Relaxed crystal structures

SrCa3La2Sb2O12 (P1), relaxed in r2SCANh:
{"group": "P1", "cell": {"a": 5.707, "b": 5.897, "c": 8.195, "alpha": 90.05, "beta": 90.09, "gamma": 90.08}, "sites": [["Sr", "1a", 0.0002, -0.0009, 0.0019], ["Ca", "1a", 0.4883, 0.9552, 0.7497], ["Ca", "1a", 0.5005, 0.4035, 0.5017], ["Ca", "1a", 0.9865, 0.4476, 0.2535], ["La", "1a", 0.4723, 0.5024, -0.0002], ["La", "1a", 0.9754, 0.8987, 0.4983], ["Sb", "1a", 0.4854, 0.9539, 0.2542], ["Sb", "1a", 0.9897, 0.4507, 0.7478], ["O", "1a", 0.0998, 0.4925, 0.5204], ["O", "1a", 0.1747, 0.7246, 0.8071], ["O", "1a", 0.2049, 0.7665, 0.2126], ["O", "1a", 0.2698, 0.2688, 0.8039], ["O", "1a", 0.3142, 0.236, 0.1927], ["O", "1a", 0.3815, 1.0054, 0.4825], ["O", "1a", 0.5754, 0.9075, 0.0226], ["O", "1a", 0.6662, 0.6755, 0.3159], ["O", "1a", 0.7109, 0.637, 0.695], ["O", "1a", 0.77, 0.1332, 0.302], ["O", "1a", 0.8133, 0.1717, 0.6895], ["O", "1a", 0.8802, 0.4213, 0.9789]]}

BaCa3La2Sb2O12 (P1), relaxed in r2SCANh:
{"group": "P1", "cell": {"a": 5.76, "b": 5.909, "c": 8.264, "alpha": 90.2, "beta": 90.33, "gamma": 90.17}, "sites": [["Ba", "1a", -0.0065, -0.0173, 0.0007], ["Ca", "1a", 0.4888, 0.956, 0.7476], ["Ca", "1a", 0.4971, 0.4079, 0.4984], ["Ca", "1a", 0.9853, 0.4437, 0.2546], ["La", "1a", 0.4719, 0.4982, -0.0002], ["La", "1a", 0.9765, 0.8966, 0.498], ["Sb", "1a", 0.4821, 0.9542, 0.2593], ["Sb", "1a", 0.9915, 0.4496, 0.7443], ["O", "1a", 0.0962, 0.4849, 0.5183], ["O", "1a", 0.1885, 0.7159, 0.7959], ["O", "1a", 0.2049, 0.7621, 0.2298], ["O", "1a", 0.2689, 0.2683, 0.804], ["O", "1a", 0.3184, 0.2413, 0.1995], ["O", "1a", 0.3822, 1.0078, 0.4853], ["O", "1a", 0.5456, 0.9056, 0.0251], ["O", "1a", 0.6698, 0.6788, 0.3143], ["O", "1a", 0.7205, 0.6443, 0.6917], ["O", "1a", 0.7658, 0.1332, 0.3043], ["O", "1a", 0.811, 0.1741, 0.6902], ["O", "1a", 0.8818, 0.4408, 0.9763]]}

SrLa2Mg3Sb2O12 (P1), relaxed in r2SCANh:
{"group": "P1", "cell": {"a": 5.518, "b": 5.561, "c": 7.947, "alpha": 90.04, "beta": 90.08, "gamma": 91.26}, "sites": [["Sr", "1a", -0.0005, -0.0182, 0.0019], ["Mg", "1a", 0.4854, 0.9552, 0.746], ["Mg", "1a", 0.4729, 0.4213, 0.4959], ["Mg", "1a", 0.9888, 0.4465, 0.257], ["La", "1a", 0.4809, 0.4827, -0.0002], ["La", "1a", 0.9814, 0.9149, 0.5012], ["Sb", "1a", 0.4867, 0.954, 0.2573], ["Sb", "1a", 0.9889, 0.4442, 0.7447], ["O", "1a", 0.0982, 0.4538, 0.5071], ["O", "1a", 0.1873, 0.738, 0.7759], ["O", "1a", 0.1938, 0.7519, 0.2325], ["O", "1a", 0.2729, 0.2475, 0.7983], ["O", "1a", 0.2925, 0.2402, 0.2067], ["O", "1a", 0.4232, 1.029, 0.4961], ["O", "1a", 0.5474, 0.9163, 0.0115], ["O", "1a", 0.6662, 0.6532, 0.3166], ["O", "1a", 0.6909, 0.6243, 0.6841], ["O", "1a", 0.7875, 0.1431, 0.2788], ["O", "1a", 0.7996, 0.145, 0.7228], ["O", "1a", 0.9133, 0.4588, 0.991]]}

SrCa3La2As2O12 (P1), relaxed in r2SCANh:
{"group": "P1", "cell": {"a": 5.598, "b": 5.678, "c": 7.969, "alpha": 90.15, "beta": 90.58, "gamma": 90.13}, "sites": [["Sr", "1a", -0.0039, -0.0123, 0.0006], ["Ca", "1a", 0.4888, 0.9532, 0.7503], ["Ca", "1a", 0.4981, 0.4068, 0.4993], ["Ca", "1a", 0.9861, 0.4476, 0.2527], ["La", "1a", 0.476, 0.4898, 0.0015], ["La", "1a", 0.9791, 0.9099, 0.5002], ["As", "1a", 0.485, 0.9515, 0.2542], ["As", "1a", 0.9897, 0.4513, 0.7473], ["O", "1a", 0.0793, 0.4724, 0.5275], ["O", "1a", 0.176, 0.7105, 0.7947], ["O", "1a", 0.2237, 0.7639, 0.22], ["O", "1a", 0.2489, 0.2647, 0.7945], ["O", "1a", 0.3096, 0.219, 0.2057], ["O", "1a", 0.4043, 0.9865, 0.4754], ["O", "1a", 0.5562, 0.9213, 0.0304], ["O", "1a", 0.6671, 0.6873, 0.3036], ["O", "1a", 0.7302, 0.6395, 0.7021], ["O", "1a", 0.7495, 0.1347, 0.2921], ["O", "1a", 0.8066, 0.1896, 0.7013], ["O", "1a", 0.9013, 0.4374, 0.9714]]}

SrCa3La2Bi2O12 (P1), relaxed in r2SCANh:
{"group": "P1", "cell": {"a": 5.786, "b": 6.021, "c": 8.348, "alpha": 90.05, "beta": 89.87, "gamma": 90.09}, "sites": [["Sr", "1a", 0.0022, 0.0038, 0.0023], ["Ca", "1a", 0.4878, 0.9554, 0.7494], ["Ca", "1a", 0.5012, 0.4024, 0.5017], ["Ca", "1a", 0.9864, 0.4476, 0.2538], ["La", "1a", 0.4703, 0.5074, -0.0006], ["La", "1a", 0.9734, 0.8937, 0.4976], ["Bi", "1a", 0.4856, 0.955, 0.2543], ["Bi", "1a", 0.9897, 0.4493, 0.748], ["O", "1a", 0.1116, 0.5037, 0.5147], ["O", "1a", 0.178, 0.7318, 0.8145], ["O", "1a", 0.1939, 0.7651, 0.2074], ["O", "1a", 0.2818, 0.267, 0.8105], ["O", "1a", 0.3135, 0.2475, 0.187], ["O", "1a", 0.3679, 1.0164, 0.4884], ["O", "1a", 0.5866, 0.8995, 0.0164], ["O", "1a", 0.6698, 0.6673, 0.3224], ["O", "1a", 0.6994, 0.6374, 0.6897], ["O", "1a", 0.782, 0.135, 0.3091], ["O", "1a", 0.8141, 0.1584, 0.6846], ["O", "1a", 0.8672, 0.4117, 0.9856]]}

SrLa2Bi2Mg3O12 (P1), relaxed in r2SCANh:
{"group": "P1", "cell": {"a": 5.604, "b": 5.71, "c": 8.081, "alpha": 90.19, "beta": 90.06, "gamma": 91.72}, "sites": [["Sr", "1a", 0.0031, -0.0086, 0.0025], ["Mg", "1a", 0.4846, 0.9616, 0.7472], ["Mg", "1a", 0.474, 0.4252, 0.4918], ["Mg", "1a", 0.9911, 0.445, 0.2564], ["La", "1a", 0.4769, 0.4973, -0.0006], ["La", "1a", 0.9835, 0.8989, 0.5015], ["Bi", "1a", 0.4904, 0.9577, 0.258], ["Bi", "1a", 0.9879, 0.4401, 0.7444], ["O", "1a", 0.1143, 0.4755, 0.5008], ["O", "1a", 0.1909, 0.7445, 0.7863], ["O", "1a", 0.1861, 0.7505, 0.2221], ["O", "1a", 0.2838, 0.2463, 0.8078], ["O", "1a", 0.2971, 0.2537, 0.2016], ["O", "1a", 0.4087, 0.0425, 0.5027], ["O", "1a", 0.5625, 0.9161, 0.0046], ["O", "1a", 0.6695, 0.6429, 0.321], ["O", "1a", 0.6775, 0.6176, 0.6783], ["O", "1a", 0.8093, 0.1393, 0.2912], ["O", "1a", 0.808, 0.1229, 0.716], ["O", "1a", 0.8975, 0.4455, 0.9986]]}
